Relaxed structures from a DFT study of Mg on Si's site next to N on O's site in SiO2 (P3221)

They can include metastable forms, forms that only their symmetry keeps from distorting, and reference structures, such as a clean host or a free molecule. Many lattices were held, and may come from another functional. Learned potentials proposed many of the starting structures, and made any amorphous part.

A supercell with the defect (1 Mg, 1 N, 47 O and 23 Si atoms, charge -1, net moment 2 μB), relaxed in r2SCAN:
72
Lattice="0 -8.5203 -5.416 0 8.5203 -5.416 9.8384 0 -5.416" pbc="T T T"
O 8.069 0.712 -13.847
O 6.267 -1.07 -13.345
O 8.767 3.211 -13.325
Si 9.637 -4.287 -12.749
Si 9.773 4.301 -12.685
Si 7.13 0.123 -12.639
O 8.695 -3.141 -12.27
O 6.086 1.306 -12.181
O 8.859 5.465 -12.027
O 3.365 -0.538 -11.386
O 7.958 -0.284 -11.375
O 5.564 3.689 -11.355
Mg 9.021 -1.776 -11.045
Si 6.131 2.251 -10.872
Si 3.805 -1.983 -10.824
Si 8.758 6.557 -10.835
O 7.649 -5.907 -10.198
O 2.718 2.502 -10.17
O 7.602 2.465 -10.25
O 5.255 -1.795 -10.136
O 2.801 -2.516 -9.682
O 5.176 1.688 -9.691
O 0.254 1.784 -9.705
O 7.758 6.033 -9.686
N 7.754 -2.503 -9.526
Si 8.62 1.917 -9.116
Si 6.298 6.295 -9.05
Si 8.649 -6.451 -9.048
Si 1.339 -2.322 -9.02
Si 3.737 1.984 -9.026
Si 6.136 -2.274 -8.888
O 0.838 -3.757 -8.5
O 3.245 0.6 -8.356
O 8.075 0.556 -8.434
O 5.744 4.915 -8.414
O 5.616 -3.668 -8.294
O 8.772 2.999 -7.943
O 3.856 3.142 -7.899
O 3.743 -5.409 -7.826
O 1.441 -1.24 -7.815
O 6.231 -1.153 -7.74
Si 4.785 4.308 -7.273
Si 2.341 -0.058 -7.18
Si 7.218 0.011 -7.187
Si 4.648 -4.269 -7.138
O 1.395 -7.411 -6.558
O 1.383 1.105 -6.615
O 3.867 5.458 -6.606
O 3.724 -3.099 -6.535
O 6.298 1.165 -6.544
O 0.759 -4.901 -6.149
O 8.211 -0.583 -6.06
O 0.807 3.611 -6.094
O 5.673 3.678 -6.08
O 3.314 -0.603 -6.007
Si 1.271 -6.243 -5.446
Si 3.837 -1.988 -5.35
Si 1.275 2.21 -5.444
Si 6.201 2.316 -5.413
O 5.372 -1.774 -4.894
O 0.806 -1.573 -4.782
O 2.71 2.453 -4.748
O 0.363 6.804 -4.748
O 0.23 1.67 -4.353
O 5.191 1.83 -4.249
O 3.073 -2.504 -4.024
Si 1.521 -2.233 -3.567
Si 3.731 1.995 -3.586
O 0.899 -3.641 -3.005
O 3.265 0.594 -2.943
O 1.524 -1.267 -2.247
Si 2.379 -0.016 -1.732

A supercell with the defect (1 Mg, 1 N, 47 O and 23 Si atoms, charge -1, net moment 2 μB), relaxed in HSE06:
72
Lattice="0 -8.5203 -5.416 0 8.5203 -5.416 9.8384 0 -5.416" pbc="T T T"
O 8.066 0.727 -13.846
O 6.276 -1.061 -13.357
O 8.779 3.218 -13.331
Si 9.65 -4.29 -12.755
Si 9.78 4.298 -12.681
Si 7.135 0.127 -12.644
O 8.712 -3.151 -12.27
O 6.091 1.301 -12.177
O 8.869 5.454 -12.015
O 3.376 -0.545 -11.392
O 7.957 -0.291 -11.387
O 5.565 3.679 -11.36
Mg 9.021 -1.777 -11.058
Si 6.126 2.244 -10.871
Si 3.805 -1.985 -10.824
Si 8.755 6.549 -10.833
O 7.635 -5.891 -10.184
O 2.702 2.499 -10.153
O 7.588 2.461 -10.238
O 5.246 -1.796 -10.123
O 2.792 -2.51 -9.693
O 5.161 1.688 -9.701
O 0.237 1.785 -9.721
O 7.744 6.032 -9.697
N 7.739 -2.509 -9.532
Si 8.644 -6.441 -9.05
Si 8.618 1.917 -9.119
Si 6.293 6.302 -9.053
Si 1.338 -2.319 -9.02
Si 3.732 1.989 -9.023
Si 6.127 -2.267 -8.878
O 0.852 -3.753 -8.496
O 8.078 0.563 -8.427
O 5.741 4.928 -8.41
O 5.621 -3.658 -8.28
O 3.253 0.608 -8.344
O 8.79 3.001 -7.958
O 3.864 3.149 -7.906
O 3.751 -5.401 -7.836
O 1.448 -1.235 -7.823
O 6.239 -1.144 -7.741
Si 4.789 4.309 -7.274
Si 2.345 -0.06 -7.181
Si 7.228 0.011 -7.183
Si 4.652 -4.271 -7.136
O 1.391 1.099 -6.613
O 3.877 5.452 -6.596
O 1.408 -7.419 -6.548
O 3.729 -3.107 -6.529
O 6.316 1.16 -6.53
O 0.768 -4.913 -6.16
O 8.219 -0.595 -6.068
O 0.811 3.598 -6.1
O 5.678 3.671 -6.093
O 3.308 -0.616 -6.012
Si 1.268 -6.248 -5.446
Si 3.831 -1.994 -5.35
Si 1.27 2.201 -5.446
Si 6.2 2.317 -5.413
O 5.358 -1.772 -4.887
O 0.785 -1.573 -4.764
O 2.694 2.447 -4.737
O 0.351 6.802 -4.735
O 0.215 1.66 -4.37
O 5.178 1.836 -4.263
O 3.059 -2.507 -4.033
Si 1.517 -2.229 -3.562
Si 3.728 2 -3.587
O 0.903 -3.632 -2.991
O 3.273 0.604 -2.934
O 1.539 -1.261 -2.249
Si 2.391 -0.016 -1.73

A supercell with the defect (1 Mg, 1 N, 47 O and 23 Si atoms, charge -1, net moment 2 μB), relaxed in PBEsol:
72
Lattice="0 -8.5203 -5.416 0 8.5203 -5.416 9.8384 0 -5.416" pbc="T T T"
O 8.062 0.691 -13.856
O 6.256 -1.091 -13.314
O 8.749 3.201 -13.31
Si 9.614 -4.286 -12.741
Si 9.766 4.305 -12.693
Si 7.122 0.121 -12.631
O 8.668 -3.122 -12.275
O 6.068 1.31 -12.188
O 8.847 5.48 -12.044
O 3.348 -0.52 -11.363
O 7.967 -0.259 -11.353
O 5.569 3.709 -11.346
Mg 9.042 -1.76 -11.047
Si 6.134 2.259 -10.869
Si 3.799 -1.978 -10.818
Si 8.759 6.564 -10.834
O 7.619 2.481 -10.263
O 7.668 -5.905 -10.218
O 2.732 2.51 -10.19
O 5.264 -1.78 -10.149
O 2.812 -2.533 -9.659
O 5.192 1.685 -9.673
O 0.272 1.767 -9.684
O 7.774 6.019 -9.67
N 7.78 -2.476 -9.546
Si 8.62 1.914 -9.113
Si 8.651 -6.46 -9.048
Si 1.335 -2.331 -9.012
Si 3.734 1.978 -9.027
Si 6.302 6.285 -9.042
Si 6.163 -2.281 -8.908
O 0.821 -3.775 -8.507
O 8.077 0.533 -8.451
O 3.234 0.58 -8.373
O 5.742 4.89 -8.424
O 5.633 -3.691 -8.323
O 8.743 2.986 -7.916
O 3.831 3.131 -7.881
O 3.733 -5.414 -7.817
O 1.42 -1.256 -7.788
O 6.222 -1.172 -7.727
Si 4.77 4.306 -7.269
Si 2.333 -0.061 -7.174
Si 7.212 0.006 -7.19
Si 4.656 -4.264 -7.15
O 1.368 -7.398 -6.58
O 3.725 -3.081 -6.559
O 1.364 1.114 -6.626
O 6.28 1.174 -6.568
O 3.845 5.47 -6.618
O 0.741 -4.879 -6.125
O 0.81 3.634 -6.088
O 5.662 3.694 -6.058
O 3.325 -0.58 -5.995
O 8.208 -0.561 -6.04
Si 1.268 -6.238 -5.445
Si 3.846 -1.982 -5.352
Si 1.28 2.222 -5.445
Si 6.204 2.316 -5.415
O 5.39 -1.762 -4.897
O 0.845 -1.548 -4.807
O 2.732 2.464 -4.766
O 0.378 6.817 -4.756
O 0.249 1.673 -4.331
O 5.212 1.809 -4.233
O 3.094 -2.522 -4.015
Si 1.529 -2.236 -3.576
Si 3.738 1.989 -3.585
O 0.889 -3.654 -3.036
O 3.262 0.576 -2.953
O 1.51 -1.283 -2.235
Si 2.365 -0.017 -1.731

A supercell with the defect (1 Mg, 1 N, 47 O and 23 Si atoms, charge -1, net moment 2 μB), relaxed in RPBE:
72
Lattice="0 -8.5203 -5.416 0 8.5203 -5.416 9.8384 0 -5.416" pbc="T T T"
O 8.069 0.658 -13.879
O 6.234 -1.097 -13.293
O 8.734 3.174 -13.287
Si 9.611 -4.29 -12.731
Si 9.745 4.303 -12.69
Si 7.124 0.12 -12.633
O 8.64 -3.137 -12.28
O 6.079 1.329 -12.194
O 8.807 5.48 -12.054
O 3.35 -0.508 -11.366
O 7.976 -0.247 -11.355
O 5.58 3.729 -11.337
Mg 9.033 -1.768 -11.056
Si 6.155 2.273 -10.866
Si 3.801 -1.971 -10.817
Si 8.749 6.567 -10.836
O 7.647 2.508 -10.262
O 7.694 -5.906 -10.23
O 5.281 -1.772 -10.168
O 2.759 2.524 -10.197
O 5.221 1.683 -9.661
O 0.3 1.758 -9.665
O 7.769 6.019 -9.662
O 2.823 -2.523 -9.639
N 7.787 -2.519 -9.532
Si 8.641 1.908 -9.111
Si 8.663 -6.478 -9.046
Si 1.33 -2.33 -9.011
Si 3.75 1.971 -9.026
Si 6.29 6.284 -9.034
Si 6.16 -2.288 -8.911
O 0.821 -3.783 -8.506
O 8.09 0.511 -8.472
O 3.239 0.557 -8.398
O 5.736 4.875 -8.426
O 5.626 -3.705 -8.336
O 8.751 2.959 -7.888
O 3.828 3.109 -7.854
O 3.727 -5.428 -7.806
O 1.385 -1.246 -7.784
O 6.213 -1.175 -7.728
Si 4.767 4.3 -7.255
Si 2.322 -0.052 -7.185
Si 7.212 0.01 -7.201
Si 4.651 -4.266 -7.147
O 1.362 1.144 -6.652
O 1.361 -7.381 -6.591
O 3.709 -3.079 -6.567
O 6.275 1.191 -6.594
O 3.824 5.464 -6.614
O 0.75 -4.852 -6.097
O 0.809 3.665 -6.072
O 3.316 -0.566 -5.997
O 8.208 -0.543 -6.036
O 5.673 3.714 -6.035
Si 1.294 2.241 -5.45
Si 1.282 -6.227 -5.438
Si 3.833 -1.977 -5.353
Si 6.217 2.319 -5.417
O 5.38 -1.748 -4.893
O 0.827 -1.525 -4.797
O 2.76 2.486 -4.787
O 0.38 6.814 -4.771
O 0.281 1.673 -4.321
O 5.232 1.792 -4.229
O 3.076 -2.532 -4.019
Si 1.509 -2.234 -3.575
Si 3.747 1.984 -3.593
O 0.864 -3.664 -3.049
O 3.253 0.563 -2.977
O 1.487 -1.285 -2.223
Si 2.356 -0.013 -1.738

A supercell with the defect (1 Mg, 1 N, 95 O and 47 Si atoms, charge -1, net moment 2 μB), relaxed in r2SCAN:
144
Lattice="-12.2981 4.2602 0 -2.4596 -12.7805 0 7.3788 4.2602 10.8321" pbc="T T T"
Si -5.984 -2.024 0.057
O -4.624 -10.293 0.633
O -12.011 -6.015 0.649
O -7.089 -6.009 0.599
O -4.464 -1.781 0.565
O -9.022 -1.526 0.633
O -11.995 2.532 0.57
O -2.192 -6.01 0.673
O -7.085 2.468 0.656
O -9.533 -6.763 1.131
O -2.168 -11.033 1.15
O -4.639 -6.751 1.15
N -11.949 -2.472 1.236
O -2.071 -2.503 1.213
O -9.546 1.731 1.161
O -4.614 1.764 1.162
O -6.778 -2.545 1.365
Si -11.021 1.996 1.744
Si -3.627 -10.807 1.798
Si -10.978 -6.5 1.79
Si -6.102 -6.493 1.779
Si -3.552 -2.268 1.807
Si -8.318 -2.221 1.835
Si -6.071 1.993 1.819
Si -1.261 -6.498 1.883
O -6.614 -7.877 2.427
O -8.982 -3.616 2.385
O 0.755 -3.626 2.436
O -11.486 -7.879 2.457
O -1.762 -7.896 2.491
O -4.088 -3.647 2.458
O -6.556 0.609 2.482
O -1.679 0.599 2.463
O -6.019 -5.37 2.938
O -10.895 -5.347 2.919
O 1.361 -1.121 2.899
O -3.583 -9.696 2.975
O -1.135 -5.378 3.03
O -3.55 -1.143 2.975
O -5.998 3.125 2.974
O -8.288 -1.265 3.166
Si -9.937 -4.201 3.537
Si -7.522 -8.503 3.608
Si -5.068 -4.245 3.599
Si -0.158 -4.225 3.614
Si -2.625 0.002 3.635
Si -9.994 4.255 3.579
Si -2.68 -8.551 3.652
Si -7.436 -0.016 3.688
O -8.461 -7.359 4.249
O -10.895 -3.058 4.172
O -1.09 -3.072 4.229
O 1.377 1.146 4.229
O -3.624 -7.419 4.295
O -5.986 -3.095 4.253
O -8.411 1.12 4.291
O -3.551 1.158 4.271
O -9.059 -4.836 4.739
O -4.093 3.671 4.75
O -1.715 -9.155 4.792
O -4.158 -4.903 4.769
O 0.771 -4.851 4.782
O -1.709 -0.612 4.818
O -9.085 3.613 4.75
O -6.448 -0.546 4.859
Si -3.67 -6.281 5.448
Si 1.295 -6.255 5.388
Si -8.542 -6.215 5.391
Si -6.027 -1.993 5.435
Si -1.155 -1.996 5.431
Si 1.3 2.243 5.414
Si -8.523 2.261 5.427
Si -3.611 2.288 5.435
O -7.086 -5.94 6.026
O 2.755 2.519 6.05
O -2.206 -6.07 6.09
O -9.564 -1.772 6.077
O -4.56 -1.84 6.073
O 0.312 -1.752 6.052
O -2.149 2.493 6.09
O -7.09 2.559 6.089
O 0.266 -6.803 6.512
O -4.676 -6.764 6.611
O -2.115 -2.603 6.576
O -7.075 -2.485 6.567
O 2.765 -2.51 6.582
O 0.315 1.714 6.571
O -4.645 1.839 6.581
O -7.088 6.064 6.552
Si -1.166 -6.574 7.224
Si -6.151 -6.513 7.219
Si -3.572 -2.373 7.233
Si -8.53 -2.256 7.22
Si 1.308 -2.26 7.22
Si -1.148 1.915 7.232
Si 3.763 2.033 7.22
Si -6.083 2.068 7.269
O -4.131 -3.766 7.83
O -1.629 0.479 7.771
O -4.299 4.9 7.786
O -1.662 -7.96 7.884
O -9.026 -3.637 7.892
O 0.783 -3.647 7.856
O -6.6 0.653 7.86
O 3.228 0.652 7.859
O -6.07 -5.42 8.41
O -1.056 -5.441 8.377
O 3.836 -5.385 8.371
O -3.49 -1.304 8.414
O 1.383 -1.142 8.383
O -1.037 3.013 8.426
O -6.094 3.173 8.438
O 3.829 3.159 8.377
Si 2.293 -8.481 9.043
Si -5.076 -4.312 9.025
Si -0.16 -4.26 9.017
Si -7.518 0.013 9.017
Si -2.657 -0.015 8.96
Si 2.307 0.014 9.024
Si -0.113 4.174 9.07
Si -5.194 4.383 9.063
O -3.61 1.14 9.39
O -6.197 5.603 9.515
O 1.338 -7.31 9.614
O -1.108 -3.114 9.633
O -5.972 -3.127 9.657
O 3.828 -3.121 9.673
O 1.366 1.126 9.705
O -1.056 5.337 9.673
O -4.139 -4.941 10.179
O 0.768 -4.839 10.212
O -6.607 -0.629 10.186
O -1.697 -0.595 10.159
O 3.257 -0.608 10.175
O 0.871 3.614 10.224
O 5.626 3.746 10.287
O -4.326 4.015 10.314
Mg -3.255 2.518 10.6
Si 1.29 -6.238 10.823
Si -6.074 -2.01 10.82
Si -1.176 -1.971 10.785
Si 3.745 -1.995 10.821
Si 6.195 2.315 10.803
Si -1.156 6.457 10.83
